Relaxed crystal structures

Al2Ti4N3 (P-3m1), relaxed in r2SCAN:
{"group": "P-3m1", "cell": {"a": 2.974, "c": 14.032}, "sites": [["N", "1a", 0, 0, 0], ["Ti", "2d", "1/3", "2/3", 0.0895], ["N", "2d", "2/3", "1/3", 0.1763], ["Ti", "2c", 0, 0, 0.2574], ["Al", "2d", "1/3", "2/3", 0.4174]]}

Al4Zr12N9 (P-62m), relaxed in r2SCAN:
{"group": "P-62m", "cell": {"a": 5.633, "c": 12.863}, "sites": [["N", "3f", 0.6667, 0, 0], ["Zr", "6i", 0.3333, 0, 0.1127], ["N", "2e", 0, 0, 0.2068], ["N", "4h", "1/3", "2/3", 0.2095], ["Zr", "6i", 0.676, 0, 0.3113], ["Al", "1b", 0, 0, 0.5], ["Al", "3g", 0.4364, 0, 0.5]]}

Y6Al4Zr6N9 (P-3m1), relaxed in r2SCAN:
{"group": "P-3m1", "cell": {"a": 10.094, "c": 12.876}, "sites": [["N", "1a", 0, 0, 0], ["N", "2d", "1/3", "2/3", -0.0004], ["N", "6g", 0.3324, 0, 0], ["Y", "6i", 0.1101, 0.8899, 0.1125], ["Y", "6i", 0.4448, 0.5552, 0.1086], ["Y", "6i", 0.7787, 0.2213, 0.109], ["N", "6i", 0.222, 0.778, 0.2231], ["N", "6i", 0.5565, 0.4435, 0.2218], ["N", "6i", 0.8893, 0.1107, 0.228], ["Zr", "2c", 0, 0, 0.3343], ["Zr", "2d", "1/3", "2/3", 0.3134], ["Zr", "2d", "2/3", "1/3", 0.314], ["Zr", "12j", 0.3377, 0.0007, 0.3215], ["Al", "6i", 0.1456, 0.8544, 0.4977], ["Al", "6i", 0.4261, 0.5739, 0.4972]]}

Y18Al13Zr18N27 (P-3m1), no spin, relaxed in r2SCAN:
{"group": "P-3m1", "cell": {"a": 10.115, "c": 13.01}, "sites": [["N", "1a", 0, 0, 0], ["N", "2d", "1/3", "2/3", 0], ["N", "6g", 0.3334, 0, 0], ["Y", "6i", 0.1116, 0.8884, 0.1086], ["Y", "6i", 0.4446, 0.5554, 0.1086], ["Y", "6i", 0.7778, 0.2222, 0.1092], ["N", "6i", 0.2226, 0.7774, 0.2213], ["N", "6i", 0.5562, 0.4438, 0.2219], ["N", "6i", 0.8876, 0.1124, 0.222], ["Zr", "2c", 0, 0, 0.3052], ["Zr", "2d", "1/3", "2/3", 0.3133], ["Zr", "2d", "2/3", "1/3", 0.3164], ["Zr", "12j", 0.3385, 0.001, 0.3206], ["Al", "6i", 0.1532, 0.8468, 0.4986], ["Al", "6i", 0.4264, 0.5736, 0.4961], ["Al", "1b", 0, 0, 0.5]]}

Ca2AlZr3N4 (P63/mmc), relaxed in r2SCAN:
{"group": "P6_3/mmc", "cell": {"a": 3.289, "c": 32.153}, "sites": [["Zr", "2a", 0, 0, 0], ["N", "4f", "1/3", "2/3", 0.0412], ["Zr", "4f", "2/3", "1/3", 0.0819], ["N", "4e", 0, 0, 0.1203], ["Ca", "4f", "1/3", "2/3", 0.1668], ["Al", "2d", "2/3", "1/3", 0.25]]}

Nd8Al3N6 (P-3m1), relaxed in r2SCAN:
{"group": "P-3m1", "cell": {"a": 7.324, "c": 14.005}, "sites": [["N", "1a", 0, 0, 0], ["N", "3e", 0.5, 0, 0], ["Nd", "6i", 0.1651, 0.8349, 0.1043], ["Nd", "2d", "2/3", "1/3", 0.0997], ["N", "6i", 0.8352, 0.1648, 0.217], ["N", "2d", "1/3", "2/3", 0.2155], ["Nd", "2c", 0, 0, 0.3228], ["Nd", "6i", 0.5004, 0.4996, 0.3069], ["Al", "6i", 0.2066, 0.7934, 0.499]]}

Y8Al3N6 (P-3m1), relaxed in r2SCAN:
{"group": "P-3m1", "cell": {"a": 7.031, "c": 13.287}, "sites": [["N", "1a", 0, 0, 0], ["N", "3e", 0.5, 0, 0], ["Y", "6i", 0.1651, 0.8349, 0.1046], ["Y", "2d", "2/3", "1/3", 0.1002], ["N", "6i", 0.8337, 0.1663, 0.2143], ["N", "2d", "1/3", "2/3", 0.2124], ["Y", "2c", 0, 0, 0.3253], ["Y", "6i", 0.5003, 0.4997, 0.3064], ["Al", "6i", 0.206, 0.794, 0.4975]]}

Y10Al3Th4N12 (P-3m1), relaxed in r2SCAN:
{"group": "P-3m1", "cell": {"a": 7.109, "c": 22.099}, "sites": [["Y", "1a", 0, 0, 0], ["Y", "3e", 0.5, 0, 0], ["N", "6i", 0.1665, 0.8335, 0.0647], ["N", "2d", "2/3", "1/3", 0.0644], ["Th", "6i", 0.8332, 0.1668, 0.1318], ["Th", "2d", "1/3", "2/3", 0.1324], ["N", "2c", 0, 0, 0.1991], ["N", "6i", 0.4999, 0.5001, 0.1989], ["Y", "6i", 0.1651, 0.8349, 0.2648], ["Y", "2d", "2/3", "1/3", 0.2628], ["N", "6i", 0.8333, 0.1667, 0.3279], ["N", "2d", "1/3", "2/3", 0.3269], ["Y", "2c", 0, 0, 0.395], ["Y", "6i", 0.5002, 0.4998, 0.3845], ["Al", "6i", 0.2059, 0.7941, 0.4984]]}

Y25Al6Zr3N24 (P-3m1), relaxed in r2SCAN:
{"group": "P-3m1", "cell": {"a": 6.929, "c": 21.599}, "sites": [["Zr", "1a", 0, 0, 0], ["Y", "3e", 0.5, 0, 0], ["N", "6i", 0.1606, 0.8394, 0.0621], ["N", "2d", "2/3", "1/3", 0.0641], ["Y", "6i", 0.8334, 0.1666, 0.1286], ["Y", "2d", "1/3", "2/3", 0.13], ["N", "2c", 0, 0, 0.1939], ["N", "6i", 0.5051, 0.4949, 0.1949], ["Y", "6i", 0.1648, 0.8352, 0.2575], ["Zr", "2d", "2/3", "1/3", 0.2554], ["N", "6i", 0.8265, 0.1735, 0.3205], ["N", "2d", "1/3", "2/3", 0.3231], ["Y", "2c", 0, 0, 0.3946], ["Y", "6i", 0.5007, 0.4993, 0.3809], ["Al", "6i", 0.2059, 0.7941, 0.4986]]}

Nd23Al6Zr5N24 (P-3m1), relaxed in r2SCAN:
{"group": "P-3m1", "cell": {"a": 7.143, "c": 22.511}, "sites": [["Nd", "1a", 0, 0, 0], ["Zr", "3e", 0.5, 0, 0], ["N", "6i", 0.1781, 0.8219, 0.0558], ["N", "2d", "2/3", "1/3", 0.0535], ["Nd", "6i", 0.8316, 0.1684, 0.1255], ["Nd", "2d", "1/3", "2/3", 0.1252], ["N", "2c", 0, 0, 0.1881], ["N", "6i", 0.514, 0.486, 0.1943], ["Nd", "6i", 0.1645, 0.8355, 0.2551], ["Zr", "2d", "2/3", "1/3", 0.2506], ["N", "6i", 0.8239, 0.1761, 0.3174], ["N", "2d", "1/3", "2/3", 0.3228], ["Nd", "2c", 0, 0, 0.3947], ["Nd", "6i", 0.502, 0.498, 0.3795], ["Al", "6i", 0.2061, 0.7939, 0.4997]]}

Nd12Al3Zr2N12 (P-3m1), relaxed in r2SCAN:
{"group": "P-3m1", "cell": {"a": 7.147, "c": 22.724}, "sites": [["Zr", "1a", 0, 0, 0], ["Zr", "3e", 0.5, 0, 0], ["N", "6i", 0.1667, 0.8333, 0.0516], ["N", "2d", "2/3", "1/3", 0.0515], ["Nd", "6i", 0.8335, 0.1665, 0.1236], ["Nd", "2d", "1/3", "2/3", 0.1242], ["N", "2c", 0, 0, 0.1877], ["N", "6i", 0.5002, 0.4998, 0.1878], ["Nd", "6i", 0.1654, 0.8346, 0.2533], ["Nd", "2d", "2/3", "1/3", 0.2513], ["N", "6i", 0.8349, 0.1651, 0.3235], ["N", "2d", "1/3", "2/3", 0.3225], ["Nd", "2c", 0, 0, 0.3906], ["Nd", "6i", 0.5004, 0.4996, 0.3801], ["Al", "6i", 0.2064, 0.7936, 0.4999]]}

La16Al7N12 (P-3m1), relaxed in LDA:
{"group": "P-3m1", "cell": {"a": 7.352, "c": 14.533}, "sites": [["La", "2c", 0, 0, 0.203], ["La", "2d", "1/3", "2/3", 0.3994], ["La", "6i", 0.1672, 0.8328, 0.5997], ["La", "6i", 0.4997, 0.5003, 0.196], ["Al", "1a", 0, 0, 0], ["Al", "6i", 0.2104, 0.7896, 0.0016], ["N", "1b", 0, 0, 0.5], ["N", "2d", "1/3", "2/3", 0.7189], ["N", "3f", 0.5, 0, 0.5], ["N", "6i", 0.168, 0.832, 0.2835]]}

Pm8Al3N6 (P-3m1), relaxed in r2SCAN:
{"group": "P-3m1", "cell": {"a": 7.261, "c": 13.858}, "sites": [["N", "1a", 0, 0, 0], ["N", "3e", 0.5, 0, 0], ["Pm", "6i", 0.1651, 0.8349, 0.1042], ["Pm", "2d", "2/3", "1/3", 0.0998], ["N", "6i", 0.8349, 0.1651, 0.2165], ["N", "2d", "1/3", "2/3", 0.215], ["Pm", "2c", 0, 0, 0.3227], ["Pm", "6i", 0.5004, 0.4996, 0.3066], ["Al", "6i", 0.2065, 0.7935, 0.4988]]}

Pm8Al3N6 (P2/m), relaxed in r2SCAN:
{"group": "P2/m", "cell": {"a": 6.306, "b": 3.632, "c": 13.859, "beta": 90}, "sites": [["N", "1a", 0, 0, 0], ["N", "1e", 0.5, 0.5, 0], ["Pm", "2m", 0.3309, 0, 0.1012], ["Pm", "2n", 0.8358, 0.5, 0.1046], ["N", "2m", 0.6694, 0, 0.2158], ["N", "2n", 0.1645, 0.5, 0.2165], ["Pm", "2m", -0.0001, 0, 0.3152], ["Pm", "2n", 0.499, 0.5, 0.3046], ["Al", "1g", 0.5, 0, 0.5], ["Al", "2n", 0.1997, 0.5, 0.5021]]}

Pm8Al3N6 (P21/m), relaxed in r2SCAN:
{"group": "P2_1/m", "cell": {"a": 6.295, "b": 7.248, "c": 13.886, "beta": 90.09}, "sites": [["N", "2e", 0.0007, 0.25, 0.0005], ["N", "2b", 0.5, 0, 0], ["Pm", "2e", 0.3333, 0.25, 0.1013], ["Pm", "2e", 0.3314, 0.75, 0.1022], ["Pm", "4f", 0.8353, 0.0006, 0.1039], ["N", "2e", 0.6712, 0.25, 0.2164], ["N", "2e", 0.666, 0.75, 0.2148], ["N", "4f", 0.1662, -0.002, 0.2163], ["Pm", "2e", 0.0115, 0.25, 0.3127], ["Pm", "2e", -0.0074, 0.75, 0.3133], ["Pm", "4f", 0.501, 0, 0.3064], ["Al", "2e", 0.4164, 0.25, 0.4994], ["Al", "4f", 0.1989, 0.5592, 0.5013]]}

Pm8Al3N6 (P-3m1), relaxed in r2SCAN:
{"group": "P-3m1", "cell": {"a": 7.265, "c": 27.706}, "sites": [["N", "1a", 0, 0, 0], ["N", "3e", 0.5, 0, 0], ["Pm", "6i", 0.1688, 0.8312, 0.0482], ["Pm", "2d", "2/3", "1/3", 0.0587], ["Al", "6i", 0.8729, 0.1271, 0.1431], ["Al", "6i", 0.46, 0.54, 0.1447], ["Pm", "6i", 0.1663, 0.8337, 0.241], ["Pm", "2d", "2/3", "1/3", 0.2326], ["N", "6i", 0.8317, 0.1683, 0.2853], ["N", "2d", "1/3", "2/3", 0.286], ["Pm", "2c", 0, 0, 0.345], ["Pm", "6i", 0.5014, 0.4986, 0.3432], ["N", "6i", 0.1664, 0.8336, 0.3927], ["N", "2d", "2/3", "1/3", 0.3927], ["Pm", "6i", 0.833, 0.167, 0.4481], ["Pm", "2d", "1/3", "2/3", 0.4474], ["N", "1b", 0, 0, 0.5], ["N", "3f", 0.5, 0, 0.5]]}
